Relaxed crystal structures

ScMoC2 (P63/mmc), relaxed in r2SCAN:
{"group": "P6_3/mmc", "cell": {"a": 3.396, "c": 9.255}, "sites": [["Sc", "2a", 0, 0, 0], ["Mo", "2d", "1/3", "2/3", 0.75], ["C", "4f", "1/3", "2/3", 0.1625]]}

Sc2TaVC4 (P63/mmc), relaxed in r2SCAN:
{"group": "P6_3/mmc", "cell": {"a": 3.234, "c": 19.728}, "sites": [["Ta", "2a", 0, 0, 0], ["V", "2c", "1/3", "2/3", 0.25], ["Sc", "4f", "2/3", "1/3", 0.1294], ["C", "4f", "1/3", "2/3", 0.0631], ["C", "4e", 0, 0, 0.21]]}

Sc2VReC4 (P-6m2), relaxed in r2SCAN:
{"group": "P-6m2", "cell": {"a": 3.174, "c": 9.825}, "sites": [["Re", "1a", 0, 0, 0], ["V", "1d", "1/3", "2/3", 0.5], ["Sc", "2i", "2/3", "1/3", 0.2603], ["C", "2h", "1/3", "2/3", 0.1202], ["C", "2g", 0, 0, 0.4184]]}

ScMoC2 (P-6m2), relaxed in r2SCAN:
{"group": "P-6m2", "cell": {"a": 3.243, "c": 9.995}, "sites": [["Mo", "1a", 0, 0, 0], ["Mo", "1d", "1/3", "2/3", 0.5], ["Sc", "2i", "2/3", "1/3", 0.2488], ["C", "2h", "1/3", "2/3", 0.1222], ["C", "2g", 0, 0, 0.4134]]}

Sc2VWC4 (P-6m2), relaxed in r2SCAN:
{"group": "P-6m2", "cell": {"a": 3.191, "c": 9.846}, "sites": [["W", "1a", 0, 0, 0], ["V", "1d", "1/3", "2/3", 0.5], ["Sc", "2i", "2/3", "1/3", 0.255], ["C", "2h", "1/3", "2/3", 0.1246], ["C", "2g", 0, 0, 0.4188]]}

Sc2VW2C5 (P-6m2), relaxed in r2SCAN:
{"group": "P-6m2", "cell": {"a": 3.114, "c": 12.779}, "sites": [["C", "1c", "1/3", "2/3", 0], ["W", "2g", 0, 0, 0.1095], ["C", "2h", "1/3", "2/3", 0.2059], ["Sc", "2i", "2/3", "1/3", 0.3093], ["C", "2g", 0, 0, 0.4362], ["V", "1d", "1/3", "2/3", 0.5]]}

Sc2VMo2C5 (P63/mmc), relaxed in r2SCAN:
{"group": "P6_3/mmc", "cell": {"a": 3.136, "c": 25.138}, "sites": [["C", "2a", 0, 0, 0], ["Mo", "4f", "1/3", "2/3", 0.0526], ["C", "4e", 0, 0, 0.1013], ["Sc", "4f", "2/3", "1/3", 0.1529], ["C", "4f", "1/3", "2/3", 0.2178], ["V", "2b", 0, 0, 0.25]]}
